Relaxed structures: Fd-3m MgSc2S4(100) on Cmcm InPO4(011)

2 cells of MgSc2S4(100) on 2 of InPO4(011), with [010] along [01-1]; the film is strained by +0.2% and −1.8% in the plane and +0.9% along its normal. The learned potential PET-MAD placed the film on the substrate, for up to three pairs of terminations. DFT then relaxed up to 6 Å on each side of the interface, with the rest of the substrate held and the rest of the film rigid, and the same atoms of each slab alone.

The interface (28 In, 14 Mg, 112 O, 28 P, 56 S and 28 Sc atoms), relaxed in r2SCAN+rVV10:
266
Lattice="0 10.4464 0 -10.6585 0 0 0 0 51.2" pbc="T T F"
O -5.331 4.18 6.765
O -0.002 4.18 6.765
O -9.402 1.244 6.925
O -6.588 1.232 6.921
O -4.073 1.244 6.925
O -1.259 1.232 6.921
O -10.649 9.505 6.985
O -5.32 9.505 6.985
P -10.657 0.572 7.472
P -5.328 0.572 7.472
In -7.989 2.312 7.981
In -2.66 2.312 7.981
In -10.655 7.877 8.149
In -5.326 7.877 8.149
P -5.329 4.443 8.209
P 0.001 4.443 8.209
O -5.334 5.956 8.637
O -0.004 5.956 8.637
O -9.364 3.84 8.932
O -6.623 3.837 8.934
O -4.034 3.84 8.932
O -1.293 3.837 8.934
O -5.332 0.655 9.004
O -0.003 0.655 9.004
O -9.257 8.657 9.544
O -6.727 8.653 9.544
O -3.928 8.657 9.544
O -1.398 8.653 9.544
O -7.997 6.526 9.598
O -2.668 6.526 9.598
O -7.996 1.143 9.707
O -2.667 1.143 9.707
P -7.993 7.945 10.125
P -2.664 7.945 10.125
In -7.992 4.654 10.502
In -2.662 4.654 10.502
In -10.657 9.955 10.682
In -5.328 9.955 10.682
P -7.994 1.433 11.182
P -2.665 1.433 11.182
O -7.997 2.891 11.583
O -2.667 2.891 11.583
O -7.995 8.177 11.611
O -2.665 8.177 11.611
O -9.258 0.749 11.803
O -3.929 0.749 11.803
O -6.73 0.75 11.802
O -1.4 0.75 11.802
O -9.38 5.571 12.049
O -6.608 5.573 12.047
O -4.051 5.571 12.049
O -1.278 5.573 12.047
O -5.332 3.448 12.193
O -0.002 3.448 12.193
O -5.329 8.592 12.263
O 0 8.592 12.263
P -5.329 4.889 12.662
P 0 4.889 12.662
In -5.329 1.637 13.209
In 0 1.637 13.209
In -7.994 6.86 13.209
In -2.665 6.86 13.209
P -5.329 8.831 13.755
P 0 8.831 13.755
O -5.329 5.129 14.154
O 0 5.129 14.154
O -5.329 10.268 14.226
O 0 10.268 14.226
O -9.386 8.14 14.346
O -6.602 8.14 14.346
O -4.056 8.14 14.346
O -1.273 8.14 14.346
O -9.267 2.559 14.651
O -6.721 2.559 14.651
O -3.937 2.559 14.651
O -1.392 2.559 14.651
O -7.994 0.432 14.771
O -2.665 0.432 14.771
O -7.994 5.571 14.842
O -2.665 5.571 14.842
P -7.994 1.868 15.241
P -2.665 1.868 15.241
In -5.329 3.839 15.788
In 0 3.839 15.788
In -7.994 9.063 15.788
In -2.665 9.063 15.788
P -7.994 5.811 16.335
P -2.665 5.811 16.335
O -7.994 2.108 16.733
O -2.665 2.108 16.733
O -7.994 7.247 16.805
O -2.665 7.247 16.805
O -9.267 5.119 16.925
O -6.721 5.119 16.925
O -3.937 5.119 16.925
O -1.392 5.119 16.925
O -9.386 9.985 17.23
O -6.602 9.985 17.23
O -4.056 9.985 17.23
O -1.273 9.985 17.23
O -5.329 7.858 17.35
O 0 7.858 17.35
O -5.329 2.55 17.422
O 0 2.55 17.422
P -5.329 9.294 17.82
P 0 9.294 17.82
In -7.994 0.819 18.367
In -2.665 0.819 18.367
In -5.329 6.042 18.367
In 0 6.042 18.367
P -5.329 2.79 18.914
P 0 2.79 18.914
O -0.026 9.476 19.326
O -5.344 9.573 19.308
O -5.322 4.229 19.38
O -0.018 4.231 19.377
O -9.376 2.114 19.506
O -6.604 2.095 19.497
O -4.043 2.098 19.506
O -1.273 2.087 19.511
O -6.734 7.008 19.739
O -7.943 4.853 19.836
O -3.927 6.987 19.801
O -2.701 4.836 19.91
O -9.293 6.937 19.87
O -1.358 6.93 19.896
O -8.069 9.952 19.963
O -2.71 9.957 19.996
P -7.957 6.262 20.378
P -2.685 6.255 20.419
In -5.359 8.27 20.892
In -2.652 3.014 20.971
In -7.975 3.076 20.958
In -10.624 8.165 21.023
P -2.707 10.133 21.493
P -8.085 10.217 21.451
O -7.959 1.196 21.927
O -7.879 6.499 21.861
O -2.711 6.514 21.912
O -2.421 1.104 22.009
O -6.886 9.396 22.041
O -9.435 9.651 22.04
O -9.377 4.263 22.131
O -1.464 9.327 22.082
O -4.01 9.548 22.089
O -5.191 1.545 22.294
O -6.527 3.719 22.345
O -1.303 4.117 22.253
O -10.482 2.116 22.426
O -4.019 3.772 22.397
O -5.374 7.054 22.534
P -5.28 2.98 22.837
P -10.611 3.587 22.79
In -0.332 0.292 23.245
O -10.186 6.998 23.216
In -5.658 10.385 23.508
In -2.622 5.502 23.7
In -8.514 5.683 23.686
P -5.559 7.232 24.014
O -10.532 4.031 24.24
O -5.281 2.854 24.367
O -1.715 7.385 24.368
O -7.026 7.179 24.537
P -0.217 7.532 24.532
O -5.035 8.563 24.597
O -4.781 6.059 24.66
O -10.392 9.014 24.695
S -7.172 0.192 25.391
S -0.915 1.111 25.447
S -7.803 4.189 25.453
S -2.75 4.178 25.671
Sc -5.237 4.33 25.657
O -10.327 6.759 25.74
Mg -0.515 3.447 25.941
Sc -9.601 10.371 26.184
Mg -6.666 8.324 26.268
Sc -0.027 6.786 27.816
S -2.56 6.959 27.809
S -8.255 1.577 27.93
Sc -8.081 4.236 27.979
S -8.033 6.837 28.01
S -3.065 1.428 28.081
S -5.519 3.945 28.084
S -10.616 4.267 28.11
S -5.306 9.267 28.128
S -0.108 9.362 28.076
Sc -5.596 1.333 28.157
Sc -2.741 9.38 28.226
Mg -3.944 5.561 29.228
Mg -9.416 0.306 29.588
S -10.635 6.761 30.515
S -5.416 1.405 30.622
Sc -2.824 1.617 30.622
S -8.177 4.219 30.571
Sc -8.079 6.764 30.634
Sc -0.095 4.227 30.7
Sc -5.422 9.272 30.732
S -2.851 9.476 30.683
S -0.269 1.663 30.81
S -2.68 4.154 30.777
S -5.481 6.751 30.782
S -7.964 9.304 30.816
Mg -6.761 2.842 32.026
Mg -1.431 8.065 32.026
S -2.684 1.592 33.272
S -0.181 4.093 33.27
S -8.013 6.815 33.272
S -5.511 9.316 33.27
Sc -0.101 1.538 33.366
Sc -2.765 4.149 33.367
Sc -5.43 6.761 33.366
Sc -8.095 9.372 33.367
S -8.174 1.481 33.462
S -5.348 4.205 33.462
S -2.845 6.704 33.462
S -0.019 9.428 33.462
Mg -4.096 0.229 34.708
Mg -9.425 5.452 34.708
Sc -8.095 1.536 36.049
S -0.009 1.489 35.95
Sc -5.429 4.146 36.047
S -2.856 4.191 35.953
S -5.338 6.712 35.95
Sc -2.766 6.759 36.049
S -8.186 9.414 35.953
Sc -0.099 9.369 36.047
S -5.522 1.579 36.143
S -8.001 4.101 36.144
S -0.193 6.802 36.143
S -2.672 9.324 36.144
Mg -1.431 2.842 37.388
Mg -6.761 8.065 37.388
S -7.953 1.637 38.604
S -5.462 4.081 38.619
S -2.624 6.86 38.604
S -0.133 9.304 38.619
Sc -5.36 1.506 38.681
S -10.539 4.127 38.729
Sc -0.03 6.729 38.681
S -5.21 9.351 38.729
Sc -7.977 4.197 38.794
Sc -2.648 9.42 38.794
S -2.801 1.516 38.952
S -8.13 6.739 38.952
Mg -9.527 0.415 39.948
Mg -4.198 5.638 39.948
S -5.478 1.292 41.158
Sc -0.018 4.001 41.185
S -2.583 4.213 41.195
S -0.148 6.516 41.158
Sc -5.347 9.224 41.185
S -7.913 9.436 41.195
S -8.168 4.252 41.495
S -2.839 9.475 41.495
Sc -3.051 1.735 41.659
Sc -8.38 6.958 41.659
S -0.207 1.49 41.782
S -5.536 6.713 41.782
Mg -6.613 2.583 42.936
Mg -1.284 7.806 42.936
Sc -3.834 5.18 43.166
Sc -9.164 10.404 43.166
S -4.257 2.845 43.721
S -9.586 8.068 43.721
S -7.797 1.271 44.461
S -2.468 6.495 44.461

The strained slab of Fd-3m MgSc2S4(100) alone (14 Mg, 56 S and 28 Sc atoms), relaxed in r2SCAN+rVV10:
98
Lattice="0 10.4464 0 -10.6585 0 0 0 0 33.6" pbc="T T F"
S -0.218 1.702 7.006
S -7.992 9.284 6.998
S -4.046 2.8 7.885
S -6.821 5.513 7.879
Sc -9.399 0.3 8.144
Mg -1.595 2.659 8.594
Sc -4.616 4.989 8.576
Mg -6.987 7.943 8.588
S -2.796 6.707 9.747
S -7.921 1.694 9.833
S -0.188 9.335 9.941
Sc -5.206 1.679 9.968
Sc -7.958 4.37 9.963
S -10.653 4.264 10.092
S -5.297 9.454 10.08
Sc -0.167 6.767 10.309
Sc -2.778 9.298 10.306
S -2.678 1.324 10.389
S -8.348 6.889 10.384
S -5.485 4.136 10.682
Mg -9.334 0.338 11.436
Mg -3.888 5.679 11.72
S -5.336 1.486 12.666
Sc -0.053 4.069 12.749
S -8.185 4.206 12.66
Sc -5.519 9.422 12.749
S -0.091 6.659 12.768
S -2.917 9.337 12.764
Sc -2.788 1.508 12.873
S -0.175 1.547 12.932
S -2.615 4.065 12.945
Sc -8.129 6.747 12.868
S -5.562 6.878 12.949
S -8.049 9.349 12.932
Mg -6.745 2.866 14.167
Mg -1.416 8.089 14.167
S -2.669 1.616 15.413
S -0.166 4.117 15.412
S -7.998 6.839 15.413
S -5.495 9.34 15.412
Sc -0.086 1.562 15.507
Sc -2.75 4.173 15.508
Sc -5.415 6.785 15.507
Sc -8.079 9.396 15.508
S -8.159 1.505 15.604
S -5.333 4.229 15.603
S -2.83 6.728 15.604
S -0.003 9.452 15.603
Mg -4.081 0.253 16.85
Mg -9.41 5.476 16.85
S -10.652 1.513 18.092
S -2.841 4.215 18.094
S -5.323 6.736 18.092
S -8.17 9.438 18.094
Sc -8.08 1.56 18.19
Sc -5.413 4.17 18.188
Sc -2.751 6.783 18.19
Sc -0.084 9.393 18.188
S -5.507 1.603 18.285
S -7.986 4.125 18.285
S -0.178 6.826 18.285
S -2.656 9.348 18.285
Mg -1.416 2.866 19.529
Mg -6.745 8.089 19.529
S -7.938 1.661 20.745
S -2.609 6.884 20.745
Sc -5.344 1.53 20.822
S -5.447 4.105 20.761
Sc -0.015 6.753 20.822
S -0.118 9.328 20.761
S -10.524 4.151 20.87
Sc -7.962 4.221 20.936
S -5.195 9.375 20.87
Sc -2.633 9.444 20.936
S -2.786 1.54 21.093
S -8.115 6.763 21.093
Mg -9.512 0.439 22.089
Mg -4.183 5.662 22.089
S -5.462 1.316 23.299
Sc -0.003 4.025 23.326
S -2.568 4.237 23.336
S -0.133 6.54 23.299
Sc -5.332 9.248 23.326
S -7.897 9.46 23.336
S -8.153 4.276 23.637
S -2.824 9.499 23.637
Sc -3.035 1.759 23.8
Sc -8.365 6.983 23.8
S -0.191 1.514 23.923
S -5.521 6.737 23.923
Mg -6.598 2.607 25.077
Mg -1.268 7.831 25.077
Sc -3.819 5.205 25.308
Sc -9.148 10.428 25.308
S -4.242 2.869 25.862
S -9.571 8.092 25.862
S -7.782 1.296 26.602
S -2.453 6.519 26.602
